Relaxed structures: Pa-3 PtAs2(100) on P-3m1 HfS2(0001)

3 cells of PtAs2(100) on 10 of HfS2(0001), with [010] along [1-100]; the film is strained by +4.9% and +0.9% in the plane and −1.1% along its normal. The learned potential PET-MAD placed the film on the substrate, for up to three pairs of terminations. DFT then relaxed up to 6 Å on each side of the interface, with the rest of the substrate held and the rest of the film rigid, and the same atoms of each slab alone.

The interface (96 As, 40 Hf, 48 Pt and 80 S atoms), relaxed in r2SCAN+rVV10:
264
Lattice="0 6.287 0 -18.1491 0 0 0 0 60.48" pbc="T T F"
S -16.336 1.04 7.915
S -12.706 1.04 7.915
S -9.076 1.04 7.915
S -5.446 1.04 7.915
S -1.817 1.04 7.915
S -14.521 4.183 7.915
S -10.891 4.183 7.915
S -7.261 4.183 7.915
S -3.631 4.183 7.915
S -0.002 4.183 7.915
Hf -16.34 3.13 9.351
Hf -12.71 3.13 9.351
Hf -9.08 3.13 9.351
Hf -5.45 3.13 9.351
Hf -1.82 3.13 9.351
Hf -14.525 6.273 9.351
Hf -10.895 6.273 9.351
Hf -7.265 6.273 9.351
Hf -3.635 6.273 9.351
Hf -0.005 6.273 9.351
S -14.523 2.088 10.786
S -10.893 2.088 10.786
S -7.263 2.088 10.786
S -3.633 2.088 10.786
S -0.003 2.088 10.786
S -16.338 5.232 10.786
S -12.708 5.232 10.786
S -9.078 5.232 10.786
S -5.448 5.232 10.786
S -1.818 5.232 10.786
S -16.334 1.048 13.797
S -12.704 1.048 13.797
S -9.075 1.048 13.797
S -5.445 1.048 13.797
S -1.815 1.048 13.797
S -14.519 4.191 13.797
S -10.889 4.191 13.797
S -7.26 4.191 13.797
S -3.63 4.191 13.797
S 0 4.191 13.797
Hf -14.519 0 15.232
Hf -10.889 0 15.232
Hf -7.26 0 15.232
Hf -3.63 0 15.232
Hf 0 0 15.232
Hf -16.334 3.143 15.232
Hf -12.704 3.143 15.232
Hf -9.075 3.143 15.232
Hf -5.445 3.143 15.232
Hf -1.815 3.143 15.232
S -14.519 2.096 16.668
S -10.889 2.096 16.668
S -7.26 2.096 16.668
S -3.63 2.096 16.668
S 0 2.096 16.668
S -16.334 5.239 16.668
S -12.704 5.239 16.668
S -9.075 5.239 16.668
S -5.445 5.239 16.668
S -1.815 5.239 16.668
S -16.334 1.048 19.682
S -12.704 1.048 19.682
S -9.075 1.048 19.682
S -5.445 1.048 19.682
S -1.815 1.048 19.682
S -14.519 4.191 19.682
S -10.889 4.191 19.682
S -7.26 4.191 19.682
S -3.63 4.191 19.682
S 0 4.191 19.682
Hf -14.519 0 21.118
Hf -10.889 0 21.118
Hf -7.26 0 21.118
Hf -3.63 0 21.118
Hf 0 0 21.118
Hf -16.334 3.143 21.118
Hf -12.704 3.143 21.118
Hf -9.075 3.143 21.118
Hf -5.445 3.143 21.118
Hf -1.815 3.143 21.118
S -14.519 2.096 22.554
S -10.889 2.096 22.554
S -7.26 2.096 22.554
S -3.63 2.096 22.554
S 0 2.096 22.554
S -16.334 5.239 22.554
S -12.704 5.239 22.554
S -9.075 5.239 22.554
S -5.445 5.239 22.554
S -1.815 5.239 22.554
S -1.812 1.046 25.322
S -3.653 4.196 25.337
S -5.486 1.043 25.386
S -18.092 4.192 25.363
S -7.291 4.199 25.45
S -9.128 1.026 25.538
S -16.222 1.054 25.466
S -11.058 4.133 25.849
S -14.306 4.16 25.809
S -12.678 1.224 25.865
Hf -1.81 3.156 26.732
Hf -3.622 0.009 26.765
Hf -0.005 0.022 26.767
Hf -5.423 3.141 26.797
Hf -9.048 3.145 26.919
Hf -16.326 3.166 26.857
Hf -7.23 6.284 26.908
Hf -14.527 0.009 27.046
Hf -10.867 0.013 27.063
Hf -12.687 3.125 27.718
S -3.597 2.092 28.231
S -0.076 2.096 28.209
S -1.814 5.241 28.171
S -7.17 2.098 28.317
S -16.454 5.242 28.338
S -5.37 5.227 28.275
S -8.983 5.216 28.402
S -10.559 2.013 28.64
S -14.797 2.059 28.582
S -12.717 5.482 28.7
As -12.499 3.104 30.763
As -3.312 4.59 30.943
As -6.317 3.2 30.964
As -0.262 3.188 30.98
As -15.447 4.564 30.956
As -9.335 4.634 31.043
Pt -10.222 2.371 31.517
Pt -13.218 5.401 31.531
Pt -4.114 2.363 31.636
Pt -16.218 2.336 31.66
Pt -7.115 5.429 31.667
Pt -1.1 5.403 31.656
As -13.904 1.539 32.038
As -1.8 1.548 32.024
As -7.865 1.577 32.035
As -16.933 6.209 32.042
As -10.92 6.244 32.021
As -4.811 6.221 32.042
As -10.982 3.052 33.745
As -14.024 4.699 33.737
As -17.07 3.086 33.799
As -4.977 3.085 33.781
As -7.985 4.672 33.809
As -1.95 4.68 33.794
Pt -13.296 2.306 34.369
Pt -7.284 2.29 34.417
Pt -1.229 2.291 34.409
Pt -16.335 5.475 34.402
Pt -10.302 5.463 34.387
Pt -4.255 5.474 34.414
As -9.599 1.544 35.078
As -15.633 1.564 35.071
As -3.555 1.556 35.074
As -12.622 6.213 35.064
As -6.574 6.213 35.086
As -0.522 6.208 35.076
As -12.636 3.054 36.7
As -6.586 3.054 36.7
As -0.536 3.054 36.7
As -15.668 4.713 36.695
As -9.618 4.713 36.695
As -3.569 4.713 36.695
Pt -16.359 2.304 37.376
Pt -10.309 2.304 37.376
Pt -4.259 2.304 37.376
Pt -13.335 5.451 37.374
Pt -7.285 5.451 37.374
Pt -1.235 5.451 37.374
As -14.031 1.561 38.051
As -7.981 1.561 38.051
As -1.932 1.561 38.051
As -17.049 6.18 38.052
As -10.999 6.18 38.052
As -4.949 6.18 38.052
As -17.053 3.043 39.658
As -11.003 3.043 39.658
As -4.954 3.043 39.658
As -14.034 4.704 39.663
As -7.984 4.704 39.663
As -1.934 4.704 39.663
Pt -13.335 2.305 40.341
Pt -7.285 2.305 40.341
Pt -1.235 2.305 40.341
Pt -16.363 5.451 40.338
Pt -10.313 5.451 40.338
Pt -4.263 5.451 40.338
As -15.673 1.576 41.018
As -9.623 1.576 41.018
As -3.573 1.576 41.018
As -12.638 6.196 41.015
As -6.588 6.196 41.015
As -0.539 6.196 41.015
As -12.636 3.054 42.629
As -6.586 3.054 42.629
As -0.536 3.054 42.629
As -15.668 4.713 42.624
As -9.618 4.713 42.624
As -3.569 4.713 42.624
Pt -16.359 2.304 43.305
Pt -10.309 2.304 43.305
Pt -4.259 2.304 43.305
Pt -13.335 5.451 43.303
Pt -7.285 5.451 43.303
Pt -1.235 5.451 43.303
As -14.031 1.561 43.98
As -7.981 1.561 43.98
As -1.932 1.561 43.98
As -17.049 6.18 43.981
As -10.999 6.18 43.981
As -4.949 6.18 43.981
As -17.053 3.043 45.588
As -11.003 3.043 45.588
As -4.954 3.043 45.588
As -14.034 4.704 45.592
As -7.984 4.704 45.592
As -1.934 4.704 45.592
Pt -13.335 2.305 46.27
Pt -7.285 2.305 46.27
Pt -1.235 2.305 46.27
Pt -16.363 5.451 46.267
Pt -10.313 5.451 46.267
Pt -4.263 5.451 46.267
As -15.673 1.576 46.947
As -9.623 1.576 46.947
As -3.573 1.576 46.947
As -12.638 6.196 46.944
As -6.588 6.196 46.944
As -0.539 6.196 46.944
As -12.627 3.076 48.562
As -6.577 3.076 48.562
As -0.527 3.076 48.562
As -15.648 4.691 48.561
As -9.598 4.691 48.561
As -3.548 4.691 48.561
Pt -16.367 2.329 49.231
Pt -10.317 2.329 49.231
Pt -4.268 2.329 49.231
Pt -13.34 5.444 49.231
Pt -7.291 5.444 49.231
Pt -1.241 5.444 49.231
As -14.042 1.55 49.824
As -7.992 1.55 49.824
As -1.943 1.55 49.824
As -17.067 6.218 49.821
As -11.018 6.218 49.821
As -4.968 6.218 49.821
As -17.019 3.083 51.635
As -10.969 3.083 51.635
As -4.919 3.083 51.635
As -13.997 4.686 51.632
As -7.947 4.686 51.632
As -1.897 4.686 51.632
Pt -13.295 2.236 52.032
Pt -7.245 2.236 52.032
Pt -1.195 2.236 52.032
Pt -16.324 5.533 52.028
Pt -10.274 5.533 52.028
Pt -4.225 5.533 52.028
As -12.488 0.011 52.737
As -6.439 0.011 52.737
As -0.389 0.011 52.737
As -15.51 1.469 52.739
As -9.461 1.469 52.739
As -3.411 1.469 52.739

The strained slab of Pa-3 PtAs2(100) alone (96 As and 48 Pt atoms), relaxed in r2SCAN+rVV10:
144
Lattice="0 6.287 0 -18.1491 0 0 0 0 35.84" pbc="T T F"
As -12.198 3.168 7.012
As -6.148 3.168 7.012
As -0.098 3.168 7.012
As -15.222 4.58 7.011
As -9.172 4.58 7.011
As -3.123 4.58 7.011
Pt -16.052 2.355 7.755
Pt -10.002 2.355 7.755
Pt -3.953 2.355 7.755
Pt -13.027 5.393 7.755
Pt -6.978 5.393 7.755
Pt -0.928 5.393 7.755
As -13.731 1.548 8.116
As -7.681 1.548 8.116
As -1.631 1.548 8.116
As -16.756 6.2 8.115
As -10.706 6.2 8.115
As -4.656 6.2 8.115
As -17.001 3.071 9.864
As -10.951 3.072 9.864
As -4.902 3.071 9.864
As -13.977 4.675 9.864
As -7.927 4.675 9.864
As -1.877 4.676 9.864
Pt -13.247 2.281 10.5
Pt -7.198 2.281 10.5
Pt -1.148 2.281 10.5
Pt -16.274 5.466 10.498
Pt -10.224 5.467 10.498
Pt -4.175 5.466 10.498
As -15.579 1.548 11.167
As -9.529 1.548 11.167
As -3.479 1.548 11.167
As -12.555 6.198 11.167
As -6.505 6.199 11.167
As -0.456 6.199 11.167
As -12.562 3.045 12.798
As -6.513 3.045 12.798
As -0.463 3.045 12.798
As -15.594 4.703 12.793
As -9.545 4.703 12.793
As -3.495 4.703 12.793
Pt -16.285 2.295 13.475
Pt -10.235 2.295 13.475
Pt -4.186 2.295 13.475
Pt -13.261 5.442 13.472
Pt -7.211 5.442 13.472
Pt -1.162 5.442 13.472
As -13.958 1.552 14.149
As -7.908 1.552 14.149
As -1.858 1.552 14.149
As -16.975 6.17 14.15
As -10.926 6.17 14.15
As -4.876 6.17 14.15
As -16.98 3.033 15.757
As -10.93 3.033 15.757
As -4.88 3.033 15.757
As -13.96 4.695 15.761
As -7.91 4.695 15.761
As -1.861 4.695 15.761
Pt -13.261 2.295 16.439
Pt -7.212 2.295 16.439
Pt -1.162 2.295 16.439
Pt -16.289 5.442 16.437
Pt -10.239 5.442 16.437
Pt -4.189 5.442 16.437
As -15.599 1.566 17.116
As -9.55 1.566 17.116
As -3.5 1.566 17.116
As -12.565 6.187 17.113
As -6.515 6.187 17.113
As -0.465 6.187 17.113
As -12.562 3.045 18.727
As -6.513 3.045 18.727
As -0.463 3.045 18.727
As -15.594 4.703 18.722
As -9.545 4.703 18.722
As -3.495 4.703 18.722
Pt -16.285 2.295 19.404
Pt -10.235 2.295 19.404
Pt -4.186 2.295 19.404
Pt -13.261 5.442 19.401
Pt -7.211 5.442 19.401
Pt -1.162 5.442 19.401
As -13.958 1.552 20.078
As -7.908 1.552 20.078
As -1.858 1.552 20.078
As -16.975 6.17 20.079
As -10.926 6.17 20.079
As -4.876 6.17 20.079
As -16.98 3.033 21.686
As -10.93 3.033 21.686
As -4.88 3.033 21.686
As -13.96 4.695 21.69
As -7.91 4.695 21.69
As -1.861 4.695 21.69
Pt -13.261 2.295 22.368
Pt -7.212 2.295 22.368
Pt -1.162 2.295 22.368
Pt -16.289 5.442 22.366
Pt -10.239 5.442 22.366
Pt -4.189 5.442 22.366
As -15.599 1.566 23.045
As -9.55 1.566 23.045
As -3.5 1.566 23.045
As -12.565 6.187 23.042
As -6.515 6.187 23.042
As -0.465 6.187 23.042
As -12.553 3.067 24.66
As -6.503 3.067 24.66
As -0.454 3.067 24.66
As -15.574 4.681 24.659
As -9.524 4.681 24.659
As -3.475 4.681 24.659
Pt -16.294 2.319 25.329
Pt -10.244 2.319 25.329
Pt -4.194 2.319 25.329
Pt -13.267 5.434 25.329
Pt -7.217 5.434 25.329
Pt -1.167 5.434 25.329
As -13.969 1.541 25.923
As -7.919 1.541 25.923
As -1.869 1.541 25.923
As -16.994 6.208 25.919
As -10.944 6.208 25.919
As -4.894 6.208 25.919
As -16.945 3.073 27.733
As -10.895 3.073 27.733
As -4.846 3.073 27.733
As -13.923 4.676 27.73
As -7.873 4.676 27.73
As -1.824 4.676 27.73
Pt -13.221 2.227 28.131
Pt -7.171 2.227 28.131
Pt -1.122 2.227 28.131
Pt -16.251 5.523 28.126
Pt -10.201 5.523 28.126
Pt -4.151 5.523 28.126
As -12.415 0.002 28.836
As -6.365 0.002 28.836
As -0.316 0.002 28.836
As -15.437 1.46 28.837
As -9.387 1.46 28.837
As -3.337 1.46 28.837
